Relaxed structures: I4/mmm Pr2O2Te(101) on P42/mnm SnO2(110)

3 cells of Pr2O2Te(101) on 4 of SnO2(110), with [13-1] along [1-12]; the film is strained by +4.8% and −1.1% in the plane and −1.6% along its normal. The learned potential PET-MAD placed the film on the substrate, for up to three pairs of terminations. DFT then relaxed up to 6 Å on each side of the interface, with the rest of the substrate held and the rest of the film rigid, and the same atoms of each slab alone.

The interface (126 O, 30 Pr, 48 Sn and 15 Te atoms), relaxed in r2SCAN+rVV10:
219
Lattice="6.4097 6.7203 0 -6.4097 6.7203 0 0 0 53.76" pbc="T T F"
O -0.001 0 7.112
O -3.206 6.721 7.112
O -0.001 6.721 7.112
O 3.204 6.721 7.112
O -1.602 2.111 8.285
O 1.602 2.111 8.285
O -1.603 4.6 8.282
O 1.602 4.6 8.282
Sn -4.808 6.716 8.277
Sn -1.603 6.716 8.277
Sn 1.602 6.716 8.277
Sn 4.807 6.716 8.277
O -1.602 8.831 8.285
O 1.602 8.831 8.285
O -1.603 11.32 8.282
O 1.602 11.32 8.282
Sn -0.001 3.356 8.547
Sn -3.206 10.076 8.547
Sn -0.001 10.076 8.547
Sn 3.204 10.076 8.547
O -3.203 6.716 9.725
O 0.001 6.716 9.725
O 3.206 6.716 9.725
O 0.001 13.437 9.725
O -0.001 3.359 10.54
O 3.204 3.359 10.54
O 0 10.08 10.54
O 3.204 10.08 10.54
O -4.807 5.403 11.819
O -1.602 5.403 11.819
O 1.602 5.403 11.819
O 4.807 5.403 11.819
Sn -3.205 6.718 11.771
Sn 0 6.718 11.771
Sn 3.205 6.718 11.771
O -4.807 8.033 11.818
O -1.602 8.033 11.818
O 1.602 8.033 11.818
O 4.807 8.033 11.818
Sn 0 13.438 11.771
Sn -1.603 3.358 11.86
Sn 1.602 3.358 11.86
Sn -1.603 10.078 11.86
Sn 1.602 10.078 11.86
O -3.205 3.36 13.117
O 0 3.36 13.117
O 3.205 3.36 13.117
O 0 10.08 13.117
O 0 0 13.865
O -3.205 6.72 13.865
O 0 6.72 13.865
O 3.205 6.72 13.865
O -1.602 2.054 15.171
O 1.602 2.054 15.171
Sn -3.205 3.36 15.171
Sn 0 3.36 15.171
Sn 3.205 3.36 15.171
O -1.602 4.666 15.171
O 1.602 4.666 15.171
Sn -4.807 6.72 15.171
Sn -1.602 6.72 15.171
Sn 1.602 6.72 15.171
Sn 4.807 6.72 15.171
O -1.602 8.774 15.171
O 1.602 8.774 15.171
Sn 0 10.08 15.171
O -1.602 11.386 15.171
O 1.602 11.386 15.171
O 0 0 16.477
O -3.205 6.72 16.477
O 0 6.72 16.477
O 3.205 6.72 16.477
O -3.205 3.36 17.225
O 0 3.36 17.225
O 3.205 3.36 17.225
O 0 10.08 17.225
Sn 0 0 18.531
Sn -1.602 3.36 18.531
Sn 1.602 3.36 18.531
O -4.807 5.414 18.531
O -1.602 5.414 18.531
O 1.602 5.414 18.531
O 4.807 5.414 18.531
Sn -3.205 6.72 18.531
Sn 0 6.72 18.531
Sn 3.205 6.72 18.531
O -4.807 8.026 18.531
O -1.602 8.026 18.531
O 1.602 8.026 18.531
O 4.807 8.026 18.531
Sn -1.602 10.08 18.531
Sn 1.602 10.08 18.531
O -3.205 3.36 19.837
O 0 3.36 19.837
O 3.205 3.36 19.837
O 0 10.08 19.837
O 0 0 20.585
O -3.205 6.72 20.585
O 0 6.72 20.585
O 3.205 6.72 20.585
O -1.603 2.047 21.912
O 1.604 2.047 21.913
Sn -3.206 3.361 21.917
Sn 0 3.361 21.895
O -1.603 4.672 21.896
O 1.604 4.671 21.897
Sn -4.805 6.718 21.853
Sn -1.599 6.719 21.86
Sn 1.6 6.719 21.861
Sn 4.805 6.718 21.854
O -1.601 8.767 21.917
O 1.602 8.767 21.918
Sn -3.203 10.081 21.913
Sn 0 10.082 21.933
O -1.602 11.391 21.904
O 1.603 11.391 21.905
O -3.201 6.707 23.186
O 0 6.708 23.205
O 3.202 6.707 23.189
O 0 13.429 23.175
O 0 3.392 23.948
O -3.197 3.38 23.984
O 3.203 3.381 23.978
O -0.001 10.093 24.004
Sn 0.002 0.001 25.173
Sn -3.206 6.729 25.189
Sn 0.001 6.742 25.219
Sn 3.209 6.731 25.193
Sn -1.572 3.358 25.329
Sn 1.581 3.356 25.317
O -4.806 5.455 25.449
O -4.811 7.992 25.367
O -1.612 8.01 25.433
O 1.613 8.012 25.432
O 4.815 7.995 25.378
Sn -1.629 10.089 25.386
Sn 1.627 10.09 25.386
O -1.603 5.469 25.501
O 1.606 5.471 25.504
O 4.809 5.456 25.453
O -3.144 3.38 26.619
O 0.013 3.363 26.605
O 3.141 3.379 26.618
O -0.002 10.095 26.611
Pr -2.165 4.109 28.776
Pr 2.043 4.108 28.752
Pr -0.063 10.801 28.89
O -4.333 5.062 29.035
O -0.062 5.145 29.015
O 4.213 5.066 29.029
Te -0.061 1.718 30.134
Te -2.199 8.435 30.154
Te 2.079 8.437 30.158
O -2.19 4.825 30.992
O 2.069 4.816 30.976
O -0.061 11.596 31.071
Pr -4.316 5.897 31.157
Pr -0.057 5.902 31.152
Pr 4.191 5.895 31.151
Pr -2.192 3.183 32.62
Pr 2.073 3.183 32.617
Pr -0.061 9.907 32.637
O -0.058 4.284 32.941
O -2.209 11.003 32.945
O 2.087 11.003 32.947
Te -0.06 0.64 33.91
Te -2.197 7.361 33.91
Te 2.076 7.361 33.91
O -2.196 3.721 34.879
O 2.077 3.721 34.879
O -0.06 10.442 34.879
Pr -4.334 4.841 35.199
Pr -0.061 4.841 35.199
Pr 4.212 4.841 35.199
Pr -4.333 8.677 36.449
Pr -0.06 8.677 36.449
Pr 4.213 8.677 36.449
O -0.061 3.072 36.774
O -2.198 9.792 36.774
O 2.076 9.792 36.774
Te -2.197 6.151 37.74
Te 2.076 6.151 37.74
Te -0.06 12.871 37.74
O -2.196 2.512 38.708
O 2.077 2.512 38.708
O -0.06 9.232 38.708
Pr -0.061 3.632 39.028
Pr -2.198 10.352 39.028
Pr 2.075 10.352 39.028
Pr -4.333 7.467 40.279
Pr -0.06 7.467 40.279
Pr 4.213 7.467 40.279
O -0.061 1.863 40.603
O -2.198 8.583 40.603
O 2.076 8.583 40.603
Te -2.197 4.942 41.569
Te 2.076 4.942 41.569
Te -0.06 11.662 41.569
O -4.331 8.03 42.563
O -0.058 8.03 42.563
O 4.215 8.03 42.563
Pr -0.062 2.445 42.829
Pr -2.198 9.166 42.829
Pr 2.075 9.166 42.829
Pr -4.33 6.321 44.24
Pr -0.057 6.321 44.24
Pr 4.216 6.321 44.24
O -0.057 0.732 44.466
O -2.194 7.453 44.466
O 2.079 7.453 44.466
Te -2.195 3.885 45.571
Te 2.078 3.885 45.571
Te -0.058 10.605 45.571
O -4.329 7.219 46.397
O -0.056 7.219 46.397
O 4.217 7.219 46.397
Pr -0.056 1.426 46.556
Pr -2.193 8.147 46.556
Pr 2.08 8.147 46.556

The strained slab of I4/mmm Pr2O2Te(101) alone (30 O, 30 Pr and 15 Te atoms), relaxed in r2SCAN+rVV10:
75
Lattice="6.4097 6.7203 0 -6.4097 6.7203 0 0 0 30.72" pbc="T T F"
Pr -2.193 4.111 6.592
Pr 2.08 4.111 6.592
Pr -0.056 10.832 6.592
O -4.329 5.069 6.659
O -0.056 5.069 6.659
O 4.217 5.069 6.659
Te -0.056 1.747 7.636
Te -2.193 8.467 7.636
Te 2.08 8.467 7.636
O -2.193 4.883 8.651
O 2.08 4.883 8.651
O -0.056 11.604 8.651
Pr -4.329 5.969 8.826
Pr -0.056 5.969 8.826
Pr 4.217 5.969 8.826
Pr -2.193 3.17 10.277
Pr 2.08 3.17 10.277
Pr -0.056 9.89 10.277
O -0.056 4.3 10.535
O -2.193 11.02 10.535
O 2.08 11.02 10.535
Te -0.056 0.652 11.531
Te -2.193 7.372 11.531
Te 2.08 7.372 11.531
O -2.192 3.733 12.499
O 2.081 3.733 12.499
O -0.056 10.453 12.499
Pr -4.33 4.852 12.819
Pr -0.057 4.852 12.819
Pr 4.216 4.852 12.819
Pr -4.329 8.688 14.069
Pr -0.056 8.688 14.069
Pr 4.217 8.688 14.069
O -0.057 3.083 14.394
O -2.194 9.804 14.394
O 2.079 9.804 14.394
Te -2.193 6.162 15.36
Te 2.08 6.162 15.36
Te -0.056 12.883 15.36
O -2.192 2.523 16.329
O 2.081 2.523 16.329
O -0.056 9.243 16.329
Pr -0.057 3.643 16.648
Pr -2.194 10.363 16.648
Pr 2.08 10.363 16.648
Pr -4.329 7.478 17.899
Pr -0.056 7.478 17.899
Pr 4.217 7.478 17.899
O -0.057 1.874 18.223
O -2.194 8.594 18.223
O 2.079 8.594 18.223
Te -2.193 4.953 19.189
Te 2.08 4.953 19.189
Te -0.056 11.673 19.189
O -4.327 8.042 20.183
O -0.054 8.042 20.183
O 4.219 8.042 20.183
Pr -0.058 2.457 20.449
Pr -2.194 9.177 20.449
Pr 2.079 9.177 20.449
Pr -4.326 6.332 21.861
Pr -0.053 6.332 21.861
Pr 4.22 6.332 21.861
O -0.053 0.744 22.086
O -2.19 7.464 22.086
O 2.083 7.464 22.086
Te -2.191 3.897 23.191
Te 2.082 3.897 23.191
Te -0.054 10.617 23.191
O -4.325 7.23 24.017
O -0.052 7.23 24.017
O 4.221 7.23 24.017
Pr -0.052 1.438 24.176
Pr -2.189 8.158 24.176
Pr 2.084 8.158 24.176
